Relaxed structures: P-31m Li2ZrF6(10-11) on P63/mmc BN(0001)

2 cells of Li2ZrF6(10-11) on 12 of BN(0001), with [1-210] along [11-20]; the film is strained by +3.7% and +2.0% in the plane and −1.1% along its normal. The learned potential PET-MAD placed the film on the substrate, for up to three pairs of terminations. DFT then relaxed up to 6 Å on each side of the interface, with the rest of the substrate held and the rest of the film rigid, and the same atoms of each slab alone.

The interface (72 B, 72 F, 24 Li, 72 N and 12 Zr atoms), relaxed in r2SCAN+rVV10:
252
Lattice="-5.0046 0 0 0 -13.0023 0 0 0 51.84" pbc="T T F"
N -3.737 -12.28 6.787
N -1.235 -12.28 6.787
B -4.988 -11.557 6.787
B -2.486 -11.557 6.787
N -4.988 -10.113 6.787
N -2.486 -10.113 6.787
B -3.737 -9.39 6.787
B -1.234 -9.39 6.787
N -3.737 -7.946 6.787
N -1.235 -7.946 6.787
B -4.988 -7.223 6.787
B -2.486 -7.223 6.787
N -4.988 -5.779 6.787
N -2.486 -5.779 6.787
B -3.737 -5.056 6.787
B -1.234 -5.056 6.787
N -3.737 -3.611 6.787
N -1.235 -3.611 6.787
B -4.988 -2.889 6.787
B -2.486 -2.889 6.787
N -4.988 -1.444 6.787
N -2.486 -1.444 6.787
B -3.737 -0.722 6.787
B -1.234 -0.722 6.787
B -3.763 -12.289 10.11
B -1.261 -12.289 10.11
N -2.512 -11.567 10.11
N -0.01 -11.567 10.11
B -2.512 -10.122 10.11
B -0.01 -10.122 10.11
N -3.763 -9.4 10.11
N -1.261 -9.4 10.11
B -3.763 -7.955 10.11
B -1.261 -7.955 10.11
N -2.512 -7.233 10.11
N -0.01 -7.233 10.11
B -2.512 -5.788 10.11
B -0.01 -5.788 10.11
N -3.763 -5.066 10.11
N -1.261 -5.066 10.11
B -3.763 -3.621 10.11
B -1.261 -3.621 10.11
N -2.512 -2.898 10.11
N -0.01 -2.898 10.11
B -2.512 -1.454 10.11
B -0.01 -1.454 10.11
N -3.763 -0.732 10.11
N -1.261 -0.732 10.11
N -3.753 -12.28 13.479
N -1.251 -12.28 13.479
B -2.502 -11.558 13.479
B 0 -11.558 13.479
N -2.502 -10.113 13.479
N 0 -10.113 13.479
B -3.753 -9.39 13.479
B -1.251 -9.39 13.479
N -3.753 -7.946 13.479
N -1.251 -7.946 13.479
B -2.502 -7.223 13.479
B 0 -7.223 13.479
N -2.502 -5.779 13.479
N 0 -5.779 13.479
B -3.753 -5.056 13.479
B -1.251 -5.056 13.479
N -3.753 -3.612 13.479
N -1.251 -3.612 13.479
B -2.502 -2.889 13.479
B 0 -2.889 13.479
N -2.502 -1.445 13.479
N 0 -1.445 13.479
B -3.753 -0.722 13.479
B -1.251 -0.722 13.479
B -3.753 -12.28 16.714
B -1.251 -12.28 16.714
N -2.502 -11.558 16.714
N 0 -11.558 16.714
B -2.502 -10.113 16.714
B 0 -10.113 16.714
N -3.753 -9.39 16.714
N -1.251 -9.39 16.714
B -3.753 -7.946 16.714
B -1.251 -7.946 16.714
N -2.502 -7.223 16.714
N 0 -7.223 16.714
B -2.502 -5.779 16.714
B 0 -5.779 16.714
N -3.753 -5.056 16.714
N -1.251 -5.056 16.714
B -3.753 -3.612 16.714
B -1.251 -3.612 16.714
N -2.502 -2.889 16.714
N 0 -2.889 16.714
B -2.502 -1.445 16.714
B 0 -1.445 16.714
N -3.753 -0.722 16.714
N -1.251 -0.722 16.714
N -3.76 -12.299 20.024
N -1.258 -12.299 20.024
B -2.509 -11.577 20.023
B -0.007 -11.577 20.023
N -2.509 -10.132 20.02
N -0.007 -10.132 20.02
B -3.76 -9.41 20.02
B -1.258 -9.41 20.019
N -3.76 -7.965 20.019
N -1.258 -7.965 20.02
B -2.509 -7.243 20.017
B -0.007 -7.243 20.017
N -2.51 -5.798 20.017
N -0.007 -5.798 20.017
B -3.761 -5.076 20.017
B -1.259 -5.076 20.018
N -3.761 -3.631 20.02
N -1.259 -3.631 20.019
B -2.51 -2.909 20.022
B -0.007 -2.909 20.022
N -2.51 -1.464 20.026
N -0.008 -1.464 20.026
B -3.761 -0.741 20.025
B -1.259 -0.741 20.025
B -3.776 -12.309 23.339
B -1.274 -12.309 23.339
N -2.525 -11.589 23.327
N -0.023 -11.59 23.322
B -2.526 -10.144 23.319
B -0.02 -10.145 23.316
N -3.775 -9.421 23.285
N -1.273 -9.423 23.336
B -3.775 -7.98 23.318
B -1.274 -7.979 23.334
N -2.525 -7.255 23.338
N -0.022 -7.255 23.346
B -2.523 -5.808 23.314
B -0.023 -5.807 23.317
N -3.775 -5.087 23.319
N -1.273 -5.09 23.291
B -3.776 -3.642 23.317
B -1.274 -3.644 23.319
N -2.526 -2.921 23.315
N -0.023 -2.921 23.325
B -2.525 -1.479 23.344
B -0.023 -1.479 23.349
N -3.776 -0.754 23.366
N -1.274 -0.754 23.367
F -3.955 -10.479 25.982
F -1.455 -3.916 25.985
F -1.44 -11.718 26.957
F -3.941 -5.209 26.954
Li -4.935 -6.725 27.381
Li -2.44 -0.23 27.379
F -0.693 -8.808 27.458
F -3.204 -2.302 27.466
Zr -4.874 -10.688 27.645
Zr -2.371 -4.178 27.644
F -4.092 -12.61 27.888
F -1.586 -6.101 27.868
Li -2.271 -8.021 28.373
Li -4.776 -1.516 28.379
F -3.218 -9.816 28.542
F -0.716 -3.316 28.549
F -3.995 -7.184 28.974
F -1.497 -0.685 28.975
F -0.643 -10.785 29.564
F -3.145 -4.28 29.562
F -1.448 -8.119 30.06
F -3.953 -1.619 30.067
Li -2.322 -10.052 30.28
Li -4.824 -3.549 30.282
F -3.118 -11.916 30.588
F -0.616 -5.417 30.586
Zr -4.799 -7.256 30.855
Zr -2.298 -0.754 30.855
F -3.99 -9.095 31.076
F -1.489 -2.593 31.079
Li -4.824 -10.985 31.312
Li -2.321 -4.482 31.311
F -0.667 -12.842 31.626
F -3.169 -6.34 31.625
F -1.502 -10.149 32.08
F -4.005 -3.648 32.08
F -0.65 -7.325 32.678
F -3.152 -0.824 32.678
F -3.961 -11.129 33.125
F -1.459 -4.628 33.125
Li -4.836 -12.985 33.407
Li -2.334 -6.483 33.407
F -3.137 -8.374 33.699
F -0.634 -1.873 33.699
Zr -2.326 -10.231 33.924
Zr -4.828 -3.73 33.924
F -1.518 -12.089 34.151
F -4.021 -5.588 34.151
Li -4.821 -7.476 34.443
Li -2.319 -0.975 34.443
F -0.695 -9.327 34.729
F -3.198 -2.826 34.729
F -1.502 -6.633 35.169
F -4.005 -0.132 35.169
F -3.152 -10.31 35.768
F -0.65 -3.809 35.768
F -3.961 -7.613 36.215
F -1.459 -1.112 36.215
Li -4.836 -9.468 36.497
Li -2.334 -2.967 36.497
F -0.634 -11.359 36.789
F -3.137 -4.858 36.789
Zr -2.326 -6.715 37.014
Zr -4.828 -0.214 37.014
F -1.518 -8.573 37.241
F -4.021 -2.071 37.241
Li -2.319 -10.462 37.533
Li -4.821 -3.96 37.533
F -3.198 -12.312 37.819
F -0.695 -5.811 37.819
F -4.005 -9.618 38.259
F -1.502 -3.117 38.259
F -3.152 -6.794 38.858
F -0.65 -0.293 38.858
F -1.485 -10.599 39.319
F -3.987 -4.098 39.319
Li -2.329 -12.457 39.652
Li -4.831 -5.955 39.652
F -0.668 -7.838 39.874
F -3.17 -1.337 39.874
Zr -4.858 -9.676 40.08
Zr -2.356 -3.174 40.08
F -4.043 -11.517 40.362
F -1.54 -5.016 40.362
Li -2.334 -6.866 40.688
Li -4.836 -0.365 40.688
F -3.207 -8.815 40.882
F -0.705 -2.314 40.882
F -1.507 -12.66 41.41
F -4.009 -6.159 41.41
F -0.661 -9.743 41.959
F -3.163 -3.242 41.959
F -1.427 -7.12 42.437
F -3.929 -0.619 42.437
Li -2.376 -8.915 42.565
Li -4.878 -2.414 42.565
F -3.046 -10.832 43.082
F -0.544 -4.331 43.082
Zr -2.271 -12.759 43.344
Zr -4.773 -6.258 43.344
Li -4.71 -10.229 43.509
F -3.947 -8.143 43.498
Li -2.208 -3.728 43.509
F -1.444 -1.641 43.498
F -0.695 -11.708 43.994
F -3.197 -5.207 43.994
F -3.151 -12.981 45.028
F -0.649 -6.48 45.028

The strained slab of P-31m Li2ZrF6(10-11) alone (72 F, 24 Li and 12 Zr atoms), relaxed in r2SCAN+rVV10:
108
Lattice="-5.0046 0 0 0 -13.0023 0 0 0 33.6" pbc="T T F"
F -4.053 -10.478 7.236
F -1.551 -3.977 7.236
F -1.468 -11.708 8.319
F -3.971 -5.206 8.319
Li -4.94 -6.726 8.748
Li -2.438 -0.225 8.748
F -0.69 -8.796 8.799
F -3.192 -2.295 8.799
Zr -4.875 -10.682 8.948
Zr -2.372 -4.181 8.948
F -4.1 -12.604 9.2
F -1.597 -6.103 9.2
Li -2.268 -8.022 9.71
Li -4.771 -1.521 9.71
F -3.214 -9.819 9.839
F -0.712 -3.318 9.839
F -3.988 -7.194 10.316
F -1.486 -0.693 10.316
F -0.638 -10.78 10.88
F -3.141 -4.279 10.88
F -1.445 -8.123 11.395
F -3.947 -1.622 11.395
Li -2.316 -10.069 11.596
Li -4.818 -3.568 11.596
F -3.11 -11.925 11.913
F -0.608 -5.424 11.913
Zr -4.795 -7.265 12.192
Zr -2.292 -0.764 12.192
F -3.985 -9.105 12.401
F -1.482 -2.604 12.401
Li -4.822 -10.99 12.631
Li -2.32 -4.489 12.631
F -0.664 -12.844 12.96
F -3.167 -6.343 12.96
F -1.501 -10.149 13.414
F -4.003 -3.648 13.414
F -0.648 -7.325 14.012
F -3.15 -0.824 14.012
F -3.959 -11.129 14.459
F -1.457 -4.628 14.459
Li -4.834 -12.985 14.742
Li -2.332 -6.484 14.742
F -3.135 -8.374 15.034
F -0.632 -1.873 15.034
Zr -2.324 -10.231 15.259
Zr -4.826 -3.73 15.259
F -1.516 -12.089 15.486
F -4.019 -5.588 15.486
Li -4.819 -7.477 15.778
Li -2.317 -0.975 15.778
F -0.694 -9.327 16.063
F -3.196 -2.826 16.063
F -1.501 -6.633 16.504
F -4.003 -0.132 16.504
F -3.15 -10.31 17.102
F -0.648 -3.809 17.102
F -3.959 -7.613 17.549
F -1.457 -1.112 17.549
Li -4.834 -9.469 17.831
Li -2.332 -2.967 17.831
F -0.632 -11.359 18.124
F -3.135 -4.858 18.124
Zr -2.324 -6.715 18.349
Zr -4.826 -0.214 18.349
F -1.516 -8.573 18.575
F -4.019 -2.072 18.575
Li -2.317 -10.462 18.867
Li -4.819 -3.961 18.867
F -3.196 -12.312 19.153
F -0.694 -5.811 19.153
F -4.003 -9.618 19.594
F -1.501 -3.117 19.594
F -3.15 -6.794 20.192
F -0.648 -0.293 20.192
F -1.483 -10.599 20.654
F -3.985 -4.098 20.654
Li -2.327 -12.457 20.987
Li -4.83 -5.956 20.987
F -0.666 -7.839 21.208
F -3.168 -1.337 21.208
Zr -4.857 -9.676 21.414
Zr -2.354 -3.174 21.414
F -4.041 -11.517 21.697
F -1.539 -5.016 21.697
Li -2.332 -6.866 22.023
Li -4.834 -0.365 22.023
F -3.206 -8.815 22.217
F -0.703 -2.314 22.217
F -1.505 -12.661 22.744
F -4.008 -6.159 22.744
F -0.659 -9.743 23.293
F -3.161 -3.242 23.293
F -1.425 -7.12 23.771
F -3.927 -0.619 23.771
Li -2.374 -8.915 23.899
Li -4.876 -2.414 23.899
F -3.044 -10.832 24.416
F -0.542 -4.331 24.416
Zr -2.269 -12.759 24.678
Zr -4.771 -6.258 24.678
Li -4.709 -10.229 24.844
F -3.945 -8.143 24.832
Li -2.206 -3.728 24.844
F -1.443 -1.641 24.832
F -0.693 -11.708 25.329
F -3.196 -5.207 25.329
F -3.15 -12.982 26.363
F -0.647 -6.48 26.363
